Relaxed point defects in NaNbSSe (P63mc)

Each is one defect in a periodic cell, named by the atoms that it adds and removes. Nearby atoms may have rearranged, and its site needn't be the most stable one. Unless it was free, the lattice is the bulk crystal's, which may come from another functional.

Na in place of one S atom (Na19Nb18S17Se18, charge -1), loosely relaxed in r2SCAN+rVV10:
72
Lattice="10.4213 0 0 5.2106 9.0251 0 0 0 14.4538" pbc="T T T"
Na 5.218 3.021 0.047
Na 10.419 6.02 0.04
Na 6.946 6.052 0.043
Na 13.897 6.052 0.045
Na 8.71 9.007 0.044
Na 12.136 9.012 0.048
Na 10.349 2.685 1.364
S 3.509 1.985 1.918
S 6.971 2 1.935
S 8.679 4.923 1.924
S 12.166 4.922 1.897
S 5.217 5.014 1.926
S 6.952 8.048 1.919
S 13.91 8.073 1.909
S 10.425 7.986 1.954
Nb 10.434 0.073 3.442
Nb 3.464 0.014 3.474
Nb 6.951 0.008 3.479
Nb 1.83 2.925 3.512
Nb 5.214 2.994 3.484
Nb 10.411 5.932 3.467
Nb 6.949 6.017 3.464
Nb 13.888 6.019 3.456
Nb 8.567 3 3.589
Se 10.423 2.037 5.128
Se 5.208 5.037 5.137
Se 6.921 8.044 5.135
Se 10.422 7.983 5.124
Se 13.922 8.047 5.137
Se 3.516 1.99 5.202
Se 6.894 1.976 5.226
Se 12.179 5.007 5.157
Se 8.667 5.053 5.199
Na 10.423 0.06 7.207
Na 5.207 3.045 7.233
Na 8.695 3.019 7.216
Na 12.15 3.012 7.216
Na 10.437 6.016 7.222
Na 13.892 6.047 7.203
Na 6.941 6.058 7.217
Na 8.69 9.015 7.217
Na 12.154 9.008 7.221
S 5.214 1.013 9.138
S 3.466 4.044 9.131
S 6.958 4.045 9.131
S 8.709 7.045 9.15
S 5.21 7.071 9.128
S 1.745 1.03 9.157
S 8.682 1.033 9.156
S 10.423 4.027 9.163
S 12.146 7.044 9.153
Nb 5.216 3.029 10.648
Nb 3.484 0.03 10.688
Nb 6.949 0.031 10.692
Nb 10.429 0.041 10.69
Nb 8.688 3.042 10.695
Nb 12.162 3.036 10.694
Nb 10.43 6.026 10.704
Nb 6.955 6.071 10.659
Nb 13.903 6.066 10.664
Se 3.515 4.067 12.319
Se 6.891 4.077 12.31
Se 5.209 7.041 12.35
Se 1.74 1.024 12.387
Se 5.208 1.039 12.37
Se 8.681 1.026 12.386
Se 10.42 4.004 12.424
Se 8.679 7.038 12.371
Se 12.162 7.04 12.372
Na 2.096 3.06 14.337
Na 8.303 3.086 14.301
Na 5.232 8.94 14.432

Nb in place of one Na atom (Na17Nb19S18Se18, charge -2), relaxed in r2SCAN+rVV10:
72
Lattice="10.4213 0 0 5.2106 9.0251 0 0 0 14.4538" pbc="T T T"
Na 1.725 2.969 0.004
Na 5.211 2.999 -0.001
Na 8.697 2.973 0.005
Na 3.488 6.036 0.007
Na 6.927 6.036 0.008
Na 10.419 6.005 0.009
Nb 5.217 9.009 0.034
Na 8.647 9.016 0.003
Na 12.189 9.016 0.002
S 10.421 1.939 1.817
S 6.897 8.033 1.826
S 13.919 8.022 1.819
S 3.48 1.995 1.9
S 6.937 1.995 1.896
S 5.204 4.986 1.897
S 8.672 4.998 1.902
S 12.157 4.996 1.901
S 10.414 8.019 1.893
Nb 1.725 2.961 3.422
Nb 5.207 2.994 3.447
Nb 8.676 2.959 3.426
Nb 3.487 6.005 3.431
Nb 6.909 6.012 3.43
Nb 10.409 6.005 3.428
Nb 5.207 9.013 3.396
Nb 8.651 9.016 3.428
Nb 12.164 9.024 3.428
Se 3.47 1.992 5.136
Se 6.944 1.991 5.137
Se 10.418 1.979 5.11
Se 5.204 5.005 5.14
Se 8.678 4.999 5.109
Se 12.156 4.998 5.11
Se 6.927 8.02 5.118
Se 10.417 8.015 5.112
Se 13.91 8.021 5.112
Na 1.741 2.997 7.233
Na 5.216 3 7.245
Na 8.686 2.997 7.234
Na 3.48 6.011 7.232
Na 6.947 6.011 7.235
Na 10.419 6.009 7.221
Na 5.211 9.017 7.243
Na 8.683 9.018 7.234
Na 12.166 9.019 7.232
S 1.729 0.992 9.181
S 5.218 0.996 9.17
S 8.704 0.992 9.18
S 3.479 4.012 9.172
S 6.956 4.012 9.176
S 10.43 4.001 9.153
S 5.215 7.028 9.183
S 8.687 7.021 9.154
S 12.168 7.021 9.151
Nb 5.223 3.007 10.71
Nb 8.714 3 10.713
Nb 12.15 3.003 10.71
Nb 6.953 6.047 10.717
Nb 10.428 6.017 10.693
Nb 13.908 6.046 10.719
Nb 5.217 9.024 10.741
Nb 8.679 9.017 10.713
Nb 12.189 9.019 10.715
Se 5.216 0.992 12.389
Se 3.473 4.012 12.386
Se 6.955 4.012 12.387
Se 10.426 4.017 12.387
Se 8.691 7.014 12.387
Se 12.152 7.012 12.387
Se 1.723 0.991 12.472
Se 8.715 0.986 12.474
Se 5.211 7.06 12.477

Nb in place of one Na atom (Na17Nb19S18Se18, charge -1, atomic moments summing to 0.8 μB), relaxed in r2SCAN+rVV10:
72
Lattice="10.4213 0 0 5.2106 9.0251 0 0 0 14.4538" pbc="T T T"
Na 1.722 2.972 0.003
Na 5.209 2.998 0
Na 8.698 2.974 0.003
Na 3.488 6.035 0.005
Na 6.93 6.036 0.006
Na 10.421 6.008 0.006
Nb 5.214 9.015 0.033
Na 8.652 9.017 0.001
Na 12.187 9.017 0.001
S 10.42 1.933 1.832
S 6.892 8.041 1.834
S 13.933 8.034 1.833
S 3.478 1.998 1.9
S 6.939 1.999 1.9
S 5.208 4.994 1.901
S 8.678 5.002 1.898
S 12.157 4.999 1.897
S 10.416 8.02 1.893
Nb 1.729 2.97 3.423
Nb 5.203 2.993 3.445
Nb 8.677 2.972 3.424
Nb 3.481 6.006 3.426
Nb 6.923 6.008 3.426
Nb 10.413 6.006 3.427
Nb 5.204 9.012 3.423
Nb 8.66 9.02 3.427
Nb 12.163 9.022 3.425
Se 3.469 1.993 5.129
Se 6.95 1.992 5.126
Se 10.42 1.989 5.109
Se 5.209 5.008 5.127
Se 8.684 5.002 5.107
Se 12.156 5.001 5.106
Se 6.939 8.015 5.11
Se 10.42 8.017 5.108
Se 13.901 8.016 5.108
Na 1.742 3.002 7.236
Na 5.213 2.998 7.245
Na 8.683 3.001 7.236
Na 3.475 6.005 7.234
Na 6.95 6.006 7.236
Na 10.421 6.008 7.225
Na 5.211 9.016 7.24
Na 8.689 9.016 7.235
Na 12.157 9.018 7.234
S 1.735 0.995 9.181
S 5.214 0.995 9.175
S 8.693 0.994 9.181
S 3.478 4.009 9.177
S 6.951 4.009 9.179
S 10.425 3.998 9.162
S 5.213 7.021 9.182
S 8.682 7.019 9.161
S 12.168 7.018 9.157
Nb 0.008 0 10.72
Nb 1.734 3.003 10.718
Nb 5.22 3.006 10.713
Nb 8.704 3 10.719
Nb 6.953 6.036 10.719
Nb 10.431 6.017 10.699
Nb 13.904 6.038 10.721
Nb 8.68 9.015 10.719
Nb 12.181 9.015 10.718
Se 5.213 0.99 12.391
Se 3.473 4.01 12.391
Se 6.952 4.01 12.392
Se 10.422 4.013 12.384
Se 8.691 7.009 12.386
Se 12.153 7.011 12.387
Se 1.708 0.981 12.456
Se 8.723 0.977 12.46
Se 5.211 7.063 12.462

Nb in place of one Na atom (Na17Nb19S18Se18, charge +1, atomic moments summing to 2.4 μB), loosely relaxed in r2SCAN+rVV10:
72
Lattice="10.4213 0 0 5.2106 9.0251 0 0 0 14.4538" pbc="T T T"
Nb 0.003 -0.001 0.036
Na 1.749 3.022 -0.001
Na 10.423 6.015 0.01
S 10.422 1.973 1.842
S 6.921 8.035 1.841
S 13.917 8.033 1.837
S 3.484 2.01 1.895
S 6.939 2.011 1.894
S 5.213 5.001 1.894
S 8.686 5.013 1.9
S 12.16 5.011 1.903
S 10.421 8.023 1.904
Nb 3.463 0.008 3.423
Nb 6.95 0.009 3.423
Nb 1.742 2.989 3.422
Nb 5.206 3.001 3.436
Nb 8.671 2.991 3.421
Nb 3.486 6.009 3.423
Nb 6.929 6.007 3.422
Nb 10.417 6.011 3.429
Nb 5.206 9.019 3.417
Se 3.472 2.002 5.114
Se 6.955 2.002 5.113
Se 10.423 1.998 5.09
Se 5.214 5.018 5.114
Se 8.684 5.01 5.102
Se 12.166 5.011 5.101
Se 6.944 8.024 5.091
Se 10.425 8.027 5.102
Se 13.904 8.025 5.09
Na 0.003 -0.001 7.231
Na 6.953 0.001 7.231
Na 1.738 3.006 7.231
Na 5.214 3.008 7.238
Na 8.688 3.007 7.231
Na 3.479 6.018 7.231
Na 6.95 6.018 7.231
Na 10.424 6.016 7.225
Na 8.685 9.024 7.231
S 1.734 1 9.184
S 5.213 0.995 9.174
S 8.692 1 9.184
S 3.47 4.015 9.175
S 6.957 4.016 9.174
S 10.424 4.005 9.165
S 5.214 7.025 9.185
S 8.681 7.022 9.165
S 12.168 7.023 9.165
Nb 0.007 0.004 10.713
Nb 5.219 3.013 10.705
Nb 8.706 3.012 10.715
Nb 12.151 3.011 10.714
Nb 6.961 6.033 10.715
Nb 10.431 6.023 10.7
Nb 13.898 6.035 10.716
Nb 8.683 9.017 10.714
Nb 12.175 9.018 10.715
Se 1.719 0.99 12.439
Se 5.212 1.001 12.377
Se 8.707 0.989 12.441
Se 3.475 4.009 12.378
Se 6.948 4.009 12.381
Se 10.422 4.021 12.388
Se 5.213 7.043 12.44
Se 8.695 7.011 12.388
Se 12.15 7.012 12.387
Na 5.211 3.007 14.446
Na 3.494 0.001 14.452
Na 6.927 0.001 14.452
Na 8.673 3.023 14.452
Na 3.466 5.997 14.451
Na 6.957 5.997 14.452

Nb in place of one Se atom (Na18Nb19S18Se17, charge +1), loosely relaxed in r2SCAN+rVV10:
72
Lattice="10.4213 0 0 5.2106 9.0251 0 0 0 14.4538" pbc="T T T"
Na 3.495 6.046 -0.001
S 10.421 2.027 1.769
S 3.536 1.936 1.872
S 6.881 1.928 1.874
S 5.212 5.022 1.949
S 8.68 5.095 1.874
S 12.164 5.086 1.877
S 10.417 7.998 1.936
S 6.921 8.036 1.967
S 13.914 8.042 1.971
Nb 1.755 3.011 3.28
Nb 8.65 3.021 3.27
Nb 5.209 2.995 3.447
Nb 10.417 0.152 3.486
Nb 3.466 6.001 3.473
Nb 6.945 6.001 3.475
Nb 10.419 6.007 3.454
Nb 8.684 8.992 3.461
Nb 12.142 8.988 3.466
Se 3.414 1.998 5.107
Se 7.021 2.001 5.108
Nb 10.405 2.568 5.099
Se 8.74 4.914 5.148
Se 12.111 4.92 5.154
Se 5.215 4.999 5.155
Se 10.419 8.001 5.157
Se 6.931 8.066 5.152
Se 13.916 8.066 5.161
Na 5.212 2.997 7.226
Na 3.486 6.036 7.244
Na 6.935 6.037 7.248
Na 8.679 9.021 7.247
Na 12.164 9.02 7.246
Na 10.422 5.996 7.272
Na 5.209 9.007 7.285
Na 1.889 3.022 7.407
Na 8.532 3.024 7.417
S 5.211 1.011 9.149
S 1.735 1 9.166
S 8.686 1.002 9.168
S 3.504 4.032 9.183
S 6.917 4.034 9.186
S 10.422 3.993 9.157
S 5.21 7.027 9.167
S 8.68 7.016 9.153
S 12.162 7.015 9.153
Nb 0.006 0.01 10.7
Nb 3.484 0.005 10.687
Nb 6.949 0.004 10.687
Nb 1.749 3.015 10.701
Nb 5.217 3.011 10.709
Nb 8.684 3.016 10.702
Nb 3.484 6.034 10.701
Nb 6.949 6.035 10.702
Nb 10.428 6.014 10.683
Se 1.745 0.998 12.372
Se 5.209 0.992 12.373
Se 8.674 0.998 12.372
Se 3.478 4.023 12.378
Se 6.941 4.023 12.38
Se 10.421 4.011 12.369
Se 5.209 7.028 12.38
Se 8.689 7.019 12.365
Se 12.153 7.019 12.364
Na 1.766 3.018 14.401
Na 5.209 3.016 14.432
Na 8.655 3.019 14.4
Na 10.423 6.022 14.413
Na 5.209 9.02 14.439
Na 8.677 8.986 14.446
Na 12.16 8.984 14.446
Na 6.925 6.047 14.452

Nb in place of one Se atom (Na18Nb19S18Se17, charge -1, atomic moments summing to 1.4 μB), relaxed in r2SCAN+rVV10:
72
Lattice="10.4213 0 0 5.2106 9.0251 0 0 0 14.4538" pbc="T T T"
Na 0.024 0.003 0.01
Na 3.547 0.029 0.004
Na 5.177 3.016 0.023
Na 8.701 3.027 0.012
Na 3.464 5.979 0.021
Na 10.483 6.064 0.004
Na 12.116 2.983 0.063
S 8.734 5.16 1.796
S 7.1 7.993 1.795
S 3.451 2.012 1.948
S 6.89 1.996 1.865
S 10.358 1.969 1.939
S 5.205 5.011 1.916
S 13.849 7.972 1.861
S 10.479 8.055 1.937
S 12.152 4.987 1.952
Nb 8.543 3.201 3.299
Nb 5.299 8.796 3.288
Nb 6.989 6.042 3.421
Nb 6.978 0.016 3.478
Nb 12.066 2.95 3.502
Nb 5.21 3.007 3.459
Nb 3.471 6.01 3.458
Nb 10.432 6.051 3.459
Nb 8.723 9.017 3.459
Nb 9.854 1.664 4.903
Se 5.24 5.03 5.13
Se 8.708 5.042 5.13
Se 6.975 8.039 5.128
Se 3.438 1.996 5.17
Se 7.043 2.044 5.166
Se 12.132 4.984 5.168
Se 10.465 8.047 5.166
Se 13.974 8.078 5.164
Na 3.493 0.011 7.225
Na 7.009 0.034 7.234
Na 12.052 2.946 7.18
Na 5.187 3.019 7.208
Na 3.471 5.988 7.209
Na 6.964 6.028 7.21
Na 10.442 6.026 7.226
Na 8.668 3.091 7.346
Na 5.269 8.962 7.357
S 1.755 1.006 9.17
S 5.229 1.01 9.154
S 8.694 1.009 9.185
S 3.468 4.007 9.152
S 6.94 4.024 9.168
S 10.433 4.024 9.171
S 5.219 7.005 9.17
S 8.694 7.024 9.153
S 12.175 7.031 9.153
Nb 0.016 0.007 10.705
Nb 3.494 0.008 10.695
Nb 6.967 0.012 10.702
Nb 1.748 3.015 10.698
Nb 5.215 3.019 10.694
Nb 8.698 3.02 10.705
Nb 3.485 6.015 10.695
Nb 6.965 6.028 10.702
Nb 10.439 6.032 10.694
Se 1.753 1.005 12.38
Se 5.223 1.011 12.37
Se 8.697 1.009 12.385
Se 3.471 4.007 12.377
Se 6.946 4.01 12.377
Se 10.433 4.022 12.379
Se 5.211 7.017 12.377
Se 8.701 7.028 12.371
Se 12.173 7.023 12.37
Na 6.961 0.011 14.45
Na 6.938 6.011 14.428

Nb in place of one Se atom (Na18Nb19S18Se17, charge -3), loosely relaxed in r2SCAN+rVV10:
72
Lattice="10.4213 0 0 5.2106 9.0251 0 0 0 14.4538" pbc="T T T"
Na 3.564 0.032 0.01
Na 6.972 0.018 0.012
Na 5.178 3.01 0.046
Na 3.454 5.971 0.043
Na 10.499 6.081 0.008
Na 0.02 0.002 0.056
Na 8.702 3.028 0.058
Na 12.093 2.965 0.115
S 8.739 5.181 1.748
S 7.115 7.996 1.763
S 13.846 7.959 1.849
S 3.448 2.01 1.942
S 6.899 1.999 1.859
S 5.211 5.013 1.893
S 12.14 4.976 1.945
S 10.487 8.061 1.919
S 10.316 1.941 2.065
Nb 8.503 3.306 3.315
Nb 5.331 8.702 3.302
Nb 5.219 3.012 3.448
Nb 3.471 6.009 3.449
Nb 7.014 6.051 3.418
Nb 6.97 0.001 3.485
Nb 12.079 2.948 3.513
Nb 10.404 6.07 3.451
Nb 8.733 8.997 3.455
Nb 9.754 1.617 4.731
Se 5.243 5.031 5.135
Se 3.444 1.993 5.164
Se 7.028 2.043 5.175
Se 12.123 4.982 5.161
Se 8.702 5.08 5.164
Se 6.998 8.019 5.15
Se 10.471 8.051 5.183
Se 13.958 8.052 5.181
Na 11.953 2.88 7.074
Na 3.489 0.017 7.223
Na 7.042 0.056 7.225
Na 5.19 3.015 7.183
Na 3.464 5.982 7.183
Na 6.962 6.032 7.212
Na 10.448 6.022 7.225
Na 8.707 3.057 7.294
Na 5.259 9.016 7.296
S 3.47 4.007 9.143
S 1.759 1.012 9.173
S 5.236 1.01 9.161
S 8.701 1.014 9.204
S 6.956 4.022 9.163
S 10.443 4.023 9.175
S 5.223 7.02 9.163
S 8.707 7.031 9.156
S 12.178 7.038 9.155
Nb 0.019 0.019 10.711
Nb 3.493 0.009 10.706
Nb 6.976 0.015 10.717
Nb 1.751 3.015 10.7
Nb 5.22 3.024 10.691
Nb 8.71 3.019 10.712
Nb 3.489 6.017 10.692
Nb 6.974 6.035 10.701
Nb 10.441 6.029 10.705
Se 1.751 1.011 12.399
Se 5.227 1.02 12.379
Se 8.707 1.016 12.406
Se 3.477 4.011 12.383
Se 6.95 4.014 12.38
Se 10.439 4.018 12.4
Se 5.212 7.022 12.382
Se 8.706 7.032 12.378
Se 12.183 7.022 12.379
Na 6.93 6.014 14.425

Nb in place of one Se atom (Na18Nb19S18Se17, charge -2, atomic moments summing to 0.8 μB), loosely relaxed in r2SCAN+rVV10:
72
Lattice="10.4213 0 0 5.2106 9.0251 0 0 0 14.4538" pbc="T T T"
Na 0.023 0.005 0.036
Na 3.563 0.031 0.002
Na 5.168 3.021 0.027
Na 8.699 3.022 0.039
Na 3.465 5.977 0.027
Na 10.491 6.074 0.005
Na 12.098 2.973 0.096
S 6.869 1.986 1.847
S 8.742 5.163 1.774
S 7.12 7.991 1.771
S 13.841 7.971 1.844
S 3.45 2.01 1.939
S 5.209 5.011 1.909
S 12.154 4.988 1.94
S 10.477 8.05 1.934
S 10.333 1.955 2.031
Nb 8.471 3.237 3.294
Nb 5.318 8.726 3.281
Nb 7.004 6.047 3.415
Nb 6.965 0.015 3.48
Nb 5.212 3 3.455
Nb 12.098 2.964 3.497
Nb 10.433 6.046 3.458
Nb 13.894 6.022 3.452
Nb 8.722 9.016 3.457
Nb 9.822 1.644 4.795
Se 5.24 5.033 5.131
Se 8.701 5.048 5.142
Se 6.984 8.027 5.142
Se 3.441 1.998 5.168
Se 7.025 2.04 5.181
Se 12.142 4.987 5.162
Se 10.464 8.045 5.174
Se 13.971 8.081 5.169
Na 12.007 2.92 7.133
Na 3.487 0.014 7.227
Na 7.03 0.047 7.233
Na 5.188 3.019 7.196
Na 3.472 5.994 7.195
Na 6.964 6.028 7.212
Na 10.442 6.017 7.225
Na 8.705 3.056 7.32
Na 5.261 9.017 7.332
S 3.469 4.008 9.146
S 1.76 1.011 9.178
S 5.233 1.009 9.157
S 8.695 1.01 9.205
S 6.952 4.022 9.164
S 10.438 4.023 9.179
S 5.223 7.016 9.166
S 8.703 7.027 9.155
S 12.175 7.035 9.156
Nb 0.019 0.013 10.712
Nb 3.495 0.008 10.704
Nb 6.969 0.015 10.714
Nb 1.747 3.018 10.702
Nb 5.219 3.021 10.691
Nb 8.705 3.02 10.713
Nb 3.49 6.019 10.693
Nb 6.97 6.032 10.701
Nb 10.439 6.028 10.703
Se 1.752 1.011 12.394
Se 5.224 1.019 12.376
Se 8.702 1.012 12.401
Se 3.474 4.011 12.378
Se 6.948 4.013 12.379
Se 10.435 4.02 12.395
Se 5.213 7.02 12.381
Se 8.703 7.03 12.377
Se 12.179 7.022 12.375
Na 6.937 6.006 14.427
Na 6.96 0.007 14.45

Nb in place of one S atom (Na18Nb19S17Se18, charge +1), loosely relaxed in r2SCAN+rVV10:
72
Lattice="10.4213 0 0 5.2106 9.0251 0 0 0 14.4538" pbc="T T T"
Na 5.209 3.014 0.022
Nb 10.409 2.752 1.872
S 8.753 4.912 1.899
S 12.101 4.918 1.895
S 5.215 5.008 1.909
S 10.417 7.997 1.914
S 6.951 8.061 1.898
S 13.892 8.061 1.89
S 3.447 2.017 1.968
S 6.974 2.02 1.966
Nb 10.419 0.14 3.375
Nb 6.949 6.013 3.44
Nb 13.888 6.012 3.441
Nb 5.208 3.007 3.488
Nb 10.419 5.995 3.463
Nb 8.686 9.007 3.454
Nb 12.141 9.006 3.45
Nb 1.825 3.055 3.64
Nb 8.58 3.072 3.648
Se 5.217 5.048 5.117
Se 10.42 8.003 5.121
Se 6.91 8.06 5.08
Se 13.933 8.066 5.074
Se 3.547 1.934 5.221
Se 6.877 1.929 5.217
Se 10.422 2.041 5.209
Se 8.67 5.118 5.204
Se 12.18 5.107 5.201
Na 10.422 0.039 7.236
Na 6.928 6.069 7.244
Na 13.919 6.069 7.24
Na 8.682 8.995 7.248
Na 12.162 8.994 7.248
Na 1.75 3.019 7.254
Na 5.213 3.032 7.261
Na 8.675 3.021 7.252
Na 10.426 6.027 7.28
S 1.748 1.013 9.144
S 5.212 1 9.139
S 8.676 1.014 9.143
S 3.472 4.035 9.129
S 6.953 4.035 9.129
S 5.212 7.05 9.128
S 8.697 7.03 9.149
S 12.15 7.03 9.149
S 10.423 4.016 9.153
Nb 5.218 3.02 10.648
Nb 3.489 0.013 10.682
Nb 6.947 0.014 10.682
Nb 10.427 0.022 10.671
Nb 1.748 3.024 10.679
Nb 8.686 3.025 10.678
Nb 10.43 6.019 10.691
Nb 6.951 6.052 10.66
Nb 13.905 6.051 10.661
Se 1.74 0.999 12.347
Se 8.681 1 12.347
Se 3.518 4.052 12.313
Se 6.902 4.054 12.312
Se 5.21 7.034 12.343
Se 5.21 1.026 12.365
Se 10.422 3.992 12.38
Se 8.68 7.022 12.36
Se 12.163 7.023 12.36
Na 2.01 3.009 14.235
Na 8.408 3.01 14.229
Na 6.939 6.049 14.442
Na 10.423 6.004 14.409
Na 13.904 6.048 14.445
Na 5.208 9.005 14.404
Na 8.687 9.017 14.449
Na 12.152 9.017 14.449

Nb in place of one S atom (Na18Nb19S17Se18, charge -1, atomic moments summing to 1.4 μB), loosely relaxed in r2SCAN+rVV10:
72
Lattice="10.4213 0 0 5.2106 9.0251 0 0 0 14.4538" pbc="T T T"
Na 6.922 6.064 0.011
Na 13.911 6.059 0.014
Na 8.695 9.002 0.006
Na 12.146 9.007 0.008
Na 10.417 0.194 0.077
S 3.589 1.969 1.894
S 6.852 1.975 1.908
S 5.211 5.002 1.931
S 8.681 4.976 1.879
S 12.158 4.962 1.874
S 10.418 7.983 1.906
S 6.945 8.067 1.896
S 13.892 8.068 1.891
Nb 10.416 2.931 2.275
Nb 10.414 0.068 3.386
Nb 10.412 5.991 3.434
Nb 5.209 2.972 3.523
Nb 3.483 6.034 3.455
Nb 6.925 6.045 3.455
Nb 8.705 9.015 3.461
Nb 12.124 9.009 3.463
Nb 2.128 3.025 3.557
Nb 8.293 3.066 3.57
Se 10.423 2.148 4.94
Se 5.214 5.049 5.14
Se 10.42 7.96 5.127
Se 6.909 8.079 5.11
Se 13.931 8.071 5.105
Se 8.643 5.104 5.186
Se 12.196 5.08 5.18
Se 3.58 1.885 5.325
Se 6.86 1.887 5.315
Na 10.418 0.093 7.152
Na 1.745 3.012 7.171
Na 8.689 3.023 7.172
Na 10.429 5.996 7.223
Na 6.927 6.069 7.214
Na 13.907 6.059 7.204
Na 8.698 8.951 7.244
Na 12.146 8.956 7.24
Na 5.219 3.038 7.265
S 1.74 1.01 9.123
S 5.212 1.005 9.138
S 8.682 1.013 9.123
S 3.474 4.03 9.13
S 6.953 4.031 9.13
S 10.424 4.005 9.121
S 5.21 7.047 9.125
S 8.687 7.017 9.138
S 12.16 7.018 9.137
Nb 3.485 0.009 10.667
Nb 6.949 0.009 10.666
Nb 10.427 0.02 10.664
Nb 1.746 3.019 10.663
Nb 5.218 3.02 10.66
Nb 8.69 3.02 10.663
Nb 3.487 6.04 10.667
Nb 6.946 6.042 10.668
Nb 10.429 6.016 10.662
Se 1.744 1 12.338
Se 8.676 1 12.338
Se 3.488 4.031 12.336
Se 6.933 4.032 12.337
Se 10.423 4.01 12.334
Se 8.688 7.018 12.348
Se 12.154 7.019 12.347
Se 5.21 1.01 12.353
Se 5.209 7.049 12.355
Na 1.883 2.975 14.363
Na 8.544 2.982 14.359
Na 10.422 5.959 14.439
Na 5.214 3.039 14.451

Nb in place of one S atom (Na18Nb19S17Se18, charge -3), loosely relaxed in r2SCAN+rVV10:
72
Lattice="10.4213 0 0 5.2106 9.0251 0 0 0 14.4538" pbc="T T T"
Na 5.218 3.044 0.012
Na 10.425 5.921 -0.001
Na 6.923 6.073 0.039
Na 13.922 6.067 0.04
Na 8.688 9 0.014
Na 12.145 9.006 0.021
Na 10.415 0.272 0.116
S 3.598 1.96 1.888
S 6.843 1.968 1.913
S 5.213 5.003 1.942
S 8.657 4.969 1.887
S 12.183 4.955 1.866
S 10.416 7.986 1.901
S 6.94 8.086 1.903
S 13.891 8.084 1.898
Nb 10.425 3.006 2.279
Nb 10.407 0.117 3.378
Nb 10.413 5.996 3.418
Nb 3.503 0.002 3.475
Nb 5.203 2.952 3.531
Nb 13.898 6.037 3.463
Nb 6.931 6.057 3.461
Nb 12.11 9.016 3.477
Nb 2.129 2.979 3.556
Nb 8.292 3.03 3.574
Se 10.419 2.16 4.942
Se 5.215 5.048 5.143
Se 10.417 7.951 5.14
Se 6.898 8.091 5.119
Se 13.935 8.079 5.112
Se 8.638 5.097 5.178
Se 12.196 5.066 5.176
Se 6.851 1.886 5.339
Se 3.583 1.885 5.353
Na 10.417 0.111 7.127
Na 8.686 3.02 7.148
Na 1.738 3.009 7.15
Na 10.427 5.986 7.199
Na 6.93 6.075 7.189
Na 13.91 6.059 7.181
Na 8.696 8.943 7.231
Na 12.141 8.946 7.226
Na 5.215 3.047 7.256
S 1.737 1.008 9.108
S 5.212 1.008 9.13
S 8.684 1.01 9.113
S 3.476 4.029 9.127
S 6.957 4.033 9.124
S 10.423 3.995 9.096
S 5.212 7.043 9.116
S 8.694 7.016 9.128
S 12.165 7.01 9.123
Nb 10.434 5.993 10.64
Nb 3.479 0.013 10.653
Nb 6.944 0.004 10.65
Nb 10.429 0.018 10.66
Nb 5.226 3.016 10.659
Nb 8.701 3.02 10.66
Nb 12.153 3.014 10.656
Nb 3.487 6.041 10.664
Nb 6.951 6.041 10.665
Se 1.74 1.002 12.337
Se 5.212 1.005 12.349
Se 8.673 0.995 12.334
Se 3.488 4.029 12.347
Se 6.941 4.032 12.346
Se 10.426 3.997 12.339
Se 8.699 7.014 12.345
Se 12.151 7.016 12.345
Se 5.211 7.046 12.359
Na 1.882 2.955 14.393
Na 8.552 2.96 14.395

Nb in place of one S atom (Na18Nb19S17Se18, charge -2, atomic moments summing to 0.6 μB), loosely relaxed in r2SCAN+rVV10:
72
Lattice="10.4213 0 0 5.2106 9.0251 0 0 0 14.4538" pbc="T T T"
Na 5.222 3.037 0.014
Na 10.427 5.948 0.001
Na 6.919 6.076 0.038
Na 13.912 6.061 0.041
Na 8.696 8.999 0.018
Na 12.14 9.009 0.027
Na 10.416 0.222 0.108
S 3.601 1.957 1.888
S 6.848 1.969 1.913
S 5.209 5.001 1.938
S 8.662 4.975 1.877
S 12.17 4.952 1.875
S 10.417 7.984 1.905
S 6.947 8.083 1.899
S 13.886 8.077 1.892
Nb 10.43 2.99 2.258
Nb 10.407 0.106 3.368
Nb 10.409 5.993 3.428
Nb 3.506 -0.001 3.473
Nb 5.209 2.954 3.528
Nb 13.901 6.036 3.459
Nb 6.929 6.053 3.456
Nb 12.111 9.014 3.475
Nb 2.129 2.977 3.551
Nb 8.3 3.039 3.568
Se 10.422 2.156 4.935
Se 5.213 5.049 5.137
Se 10.42 7.951 5.138
Se 6.897 8.09 5.111
Se 13.935 8.077 5.103
Se 8.637 5.097 5.177
Se 12.193 5.061 5.173
Se 3.585 1.883 5.345
Se 6.861 1.889 5.328
Na 10.415 0.106 7.125
Na 8.691 3.024 7.149
Na 1.746 3.008 7.151
Na 5.217 3.042 7.249
Na 10.429 5.989 7.202
Na 6.924 6.077 7.185
Na 13.902 6.059 7.177
Na 8.695 8.941 7.229
Na 12.143 8.95 7.224
S 1.738 1.01 9.121
S 5.212 1.005 9.136
S 8.683 1.013 9.12
S 3.475 4.031 9.128
S 6.953 4.033 9.126
S 10.424 4.003 9.117
S 5.209 7.047 9.119
S 8.687 7.015 9.134
S 12.161 7.015 9.133
Nb 3.484 0.008 10.664
Nb 6.948 0.008 10.662
Nb 10.426 0.019 10.663
Nb 1.746 3.018 10.662
Nb 5.22 3.02 10.659
Nb 8.691 3.02 10.662
Nb 3.487 6.039 10.666
Nb 6.945 6.041 10.665
Nb 10.43 6.013 10.659
Se 1.743 1 12.339
Se 8.674 1 12.34
Se 3.488 4.03 12.341
Se 6.938 4.033 12.34
Se 10.425 4.006 12.337
Se 8.689 7.016 12.346
Se 12.155 7.019 12.348
Se 5.211 1.009 12.35
Se 5.209 7.049 12.358
Na 1.905 2.958 14.395
Na 8.533 2.97 14.393
